Relaxed point defects in Bi2SO6 (C2/c)

Each is one defect in a periodic cell, named by the atoms that it adds and removes. Nearby atoms may have rearranged, and its site needn't be the most stable one. Unless it was free, the lattice is the bulk crystal's, which may come from another functional.

One interstitial H atom (Bi20HO60S10, charge +1), loosely relaxed in HSE06:
91
Lattice="-7.0932 6.2975 -0.0132 -4.741 -6.2975 -7.8119 -2.3522 -8.3966 7.7987" pbc="T T T"
O -5.034 -5.259 -7.017
O -8.62 -2.031 -6.896
O -6.49 -3.611 -6.119
S -5.281 -4.407 -5.849
O -11.222 -1.487 -5.574
O -9.108 -4.14 -4.902
O -9.163 0.092 -4.875
O -5.515 -5.264 -4.686
O -12.649 -3.175 -4.702
Bi -8.081 -6.341 -4.592
Bi -8.04 -2.217 -4.632
Bi -10.81 -0.253 -3.418
Bi -10.81 -4.235 -3.282
Bi -3.73 -1.915 -3.299
O -6.235 -7.355 -3.148
O -6.28 -3.139 -3.144
O -6.258 1.059 -3.146
O -9.774 -6.406 -3.011
O -9.759 -2.236 -3.017
O -3.048 -4.282 -2.76
H -3.978 -4.333 -2.396
O -7.669 -9.004 -2.22
O -7.707 -4.818 -2.246
O -7.712 -0.591 -2.239
O -7.721 3.601 -2.222
S -6.479 -8.191 -1.964
S -6.546 -3.97 -1.967
S -6.514 0.208 -1.983
S -6.472 -12.379 -1.945
O -5.286 -8.996 -1.692
O -12.372 -6.892 -1.688
O -5.347 -4.767 -1.673
O -5.327 -0.616 -1.72
O -10.327 -8.528 -0.997
O -10.322 -4.326 -1.005
O -3.197 -2.148 -0.932
O -10.316 -0.098 -0.931
O -6.723 -11.521 -0.784
O -6.723 -7.314 -0.816
O -6.818 -3.108 -0.822
O -6.74 1.061 -0.811
Bi -9.248 -10.466 -0.699
Bi -9.242 -6.248 -0.717
Bi -2.143 0.046 -0.659
Bi -2.154 -4.155 -0.573
Bi -9.255 -2.035 -0.647
Bi -12.001 -8.476 0.564
Bi -4.897 -6.311 0.62
Bi -11.981 -4.201 0.628
Bi -4.875 -2.096 0.613
Bi -4.906 2.042 0.6
O -7.519 -5.24 0.717
O -7.461 -9.391 0.771
O -7.46 -1.049 0.753
O -7.38 3.146 0.787
O -3.831 -4.077 0.943
O -3.847 0.071 0.921
O -3.882 -8.286 0.954
O -10.869 -6.145 0.963
O -8.886 -3.504 1.612
O -8.917 -7.773 1.724
O -1.756 -1.508 1.689
O -8.854 0.637 1.679
S -7.767 -4.408 1.898
S -7.673 -0.195 1.926
S -7.693 -8.568 1.953
S -7.668 3.979 1.954
O -6.466 -11.959 2.203
O -6.529 -7.732 2.219
O -6.471 0.6 2.176
O -6.544 -3.7 2.255
O -4.394 -10.341 2.947
O -4.374 -6.186 2.94
O -4.406 -2.008 2.913
O -8.147 -5.292 3.013
O -7.915 -9.446 3.106
Bi -10.375 -6.363 3.097
O -7.912 -1.05 3.092
Bi -10.413 -2.091 3.205
Bi -3.338 -4.239 3.253
Bi -6.075 -6.25 4.536
Bi -6.085 -2.082 4.513
O -8.61 -3.155 4.656
O -8.572 1.068 4.685
O -5.037 -8.402 4.841
O -5.016 -4.29 4.854
O -2.914 -6.896 5.596
S -8.862 -4.013 5.817
O -7.685 -4.845 6.072
O -5.575 -6.398 6.799
O -9.065 -3.15 6.995

One interstitial H atom (Bi20HO60S10, atomic moments summing to 0.8 μB), loosely relaxed in HSE06:
91
Lattice="-7.0932 6.2975 -0.0132 -4.741 -6.2975 -7.8119 -2.3522 -8.3966 7.7987" pbc="T T T"
O -4.947 -5.274 -6.993
O -8.551 -2.061 -6.888
O -6.483 -3.678 -6.134
S -5.256 -4.423 -5.838
O -11.25 -1.533 -5.565
O -9.15 -4.125 -4.894
O -9.137 -0.084 -4.942
O -5.619 -9.48 -4.682
O -5.488 -5.288 -4.677
Bi -8.08 -6.302 -4.596
Bi -8.045 -2.159 -4.627
Bi -10.767 -0.222 -3.438
Bi -10.797 -4.227 -3.277
Bi -3.755 -1.95 -3.26
O -6.246 1.087 -3.197
O -6.205 -7.33 -3.124
O -6.181 -3.162 -3.076
O -9.765 -6.402 -2.963
O -9.773 -2.244 -2.978
O -3.257 -4.256 -2.644
O -7.664 -9.005 -2.273
O -7.688 -0.585 -2.285
O -7.721 3.537 -2.326
O -7.778 -4.722 -2.237
H -4.163 -4.373 -2.229
S -6.491 -12.393 -1.992
S -6.486 -8.194 -1.972
S -6.503 0.238 -2.034
S -6.574 -3.958 -1.916
O -12.4 -6.921 -1.771
O -5.307 -0.579 -1.764
O -5.301 -9.008 -1.681
O -5.465 -4.852 -1.556
O -10.291 -8.503 -1.011
O -10.348 -4.338 -0.974
O -3.168 -2.103 -0.942
O -10.313 -0.121 -0.942
O -6.735 1.081 -0.858
O -6.713 -11.549 -0.813
O -6.763 -7.347 -0.807
O -6.829 -3.064 -0.79
Bi -9.258 -10.493 -0.694
Bi -9.286 -6.29 -0.659
Bi -9.275 -2.056 -0.653
Bi -2.146 0.044 -0.66
Bi -2.179 -4.161 -0.599
Bi -11.989 -8.443 0.622
Bi -4.91 -6.349 0.613
Bi -12.034 -4.23 0.584
Bi -4.89 -2.067 0.644
Bi -4.897 2.076 0.613
O -7.465 -1.012 0.75
O -7.355 -9.494 0.754
O -7.381 -5.242 0.791
O -7.448 3.134 0.792
O -3.88 -8.329 0.937
O -11.042 -6.294 0.867
O -3.834 -4.054 0.911
O -3.864 0.116 0.959
O -8.858 -7.846 1.569
O -8.789 -3.569 1.708
O -1.781 -1.485 1.703
O -8.889 0.636 1.687
S -7.668 -8.627 1.895
S -7.565 -4.342 1.928
S -7.696 -0.183 1.934
S -7.713 3.969 1.962
O -6.393 -3.478 2.095
O -6.476 -11.939 2.236
O -6.502 -7.799 2.209
O -6.509 0.625 2.203
O -4.379 -10.366 2.93
O -4.405 -6.174 2.925
O -4.387 -1.952 2.919
O -7.957 -9.476 3.058
Bi -10.356 -6.153 3.095
O -7.935 -1.053 3.088
O -7.674 -5.136 3.152
Bi -3.357 -4.233 3.236
Bi -10.417 -2.114 3.213
Bi -6.072 -6.251 4.525
Bi -6.07 -2.061 4.536
O -8.664 -3.127 4.647
O -1.525 -5.228 4.661
O -5.039 -4.286 4.842
O -4.968 -8.465 4.867
O -2.95 -6.892 5.571
S -8.919 -4.009 5.791
O -7.713 -4.782 6.085
O -5.575 -6.352 6.847
O -9.231 -3.179 6.957

One interstitial H atom (Bi20HO60S10, charge -1), relaxed in HSE06:
91
Lattice="-7.0932 6.2975 -0.0132 -4.741 -6.2975 -7.8119 -2.3522 -8.3966 7.7987" pbc="T T T"
O -5.045 -5.269 -6.995
O -8.605 -2.103 -6.826
O -6.549 -3.691 -6.064
S -5.313 -4.429 -5.822
O -11.286 -1.572 -5.57
O -9.183 -4.082 -4.858
O -9.196 0.011 -4.914
O -5.704 -9.49 -4.718
O -5.488 -5.307 -4.659
Bi -8.112 -2.142 -4.565
Bi -8.092 -6.308 -4.537
Bi -10.808 -4.234 -3.263
Bi -3.709 -2.109 -3.253
Bi -10.815 0.002 -3.284
O -6.271 1.073 -3.204
O -6.28 -7.342 -3.07
O -9.828 -6.322 -3.102
O -6.158 -3.163 -3.116
O -2.737 -4.319 -2.978
O -9.752 -2.248 -2.915
O -7.716 3.522 -2.357
O -7.657 -0.628 -2.282
O -7.731 -8.995 -2.172
O -7.682 -4.718 -2.154
S -6.53 -12.41 -1.992
S -6.496 0.23 -2.028
S -6.544 -8.181 -1.899
S -6.449 -3.972 -1.929
O -12.449 -6.955 -1.778
O -5.284 -0.542 -1.738
O -5.364 -9.01 -1.624
O -5.302 -4.843 -1.647
O -10.408 -8.601 -0.97
O -3.2 -2.178 -0.982
O -10.252 -0.117 -0.973
O -10.355 -4.306 -0.915
O -6.781 1.089 -0.876
O -6.743 -11.571 -0.812
O -6.635 -3.061 -0.792
Bi -9.321 -10.495 -0.685
O -6.777 -7.32 -0.738
Bi -9.236 -2.082 -0.679
Bi -2.199 0.039 -0.66
Bi -9.26 2.11 -0.717
Bi -9.307 -6.173 -0.282
Bi -4.991 -10.507 0.592
Bi -12.108 -8.524 0.587
Bi -4.872 -6.325 0.621
Bi -4.862 -2.119 0.676
Bi -4.928 2.076 0.66
O -7.388 -9.489 0.785
O -7.15 -5.13 0.821
O -7.348 -1.012 0.772
O -7.481 3.108 0.764
O -3.859 -8.354 0.92
O -11.311 -6.437 0.856
O -3.83 -4.105 0.926
O -3.879 0.121 0.986
H -9.425 -5.398 1.415
O -1.802 -1.485 1.642
O -8.894 -7.88 1.654
O -8.581 -3.409 1.699
O -8.89 0.566 1.653
S -7.667 -8.64 1.944
S -7.66 -0.179 1.933
S -7.748 3.954 1.932
S -7.456 -4.285 1.983
O -6.532 -11.943 2.234
O -6.522 -7.773 2.203
O -6.526 0.703 2.208
O -6.256 -3.496 2.297
O -4.418 -6.218 2.918
O -11.454 -4.13 2.865
O -4.306 -1.981 2.985
O -7.906 -9.485 3.107
Bi -10.48 -6.329 3.061
O -7.742 -5.15 3.13
O -7.872 -1.032 3.105
Bi -3.377 -4.222 3.25
Bi -10.436 -2.146 3.202
Bi -6.076 -6.278 4.53
O -8.661 -3.125 4.642
Bi -6.064 -1.993 4.589
O -1.553 -5.243 4.667
O -4.984 -8.533 4.827
O -5.029 -4.354 4.877
O -2.994 -6.902 5.568
S -8.939 -4.006 5.779
O -7.733 -4.758 6.116
O -5.615 -6.378 6.843
O -9.31 -3.172 6.927
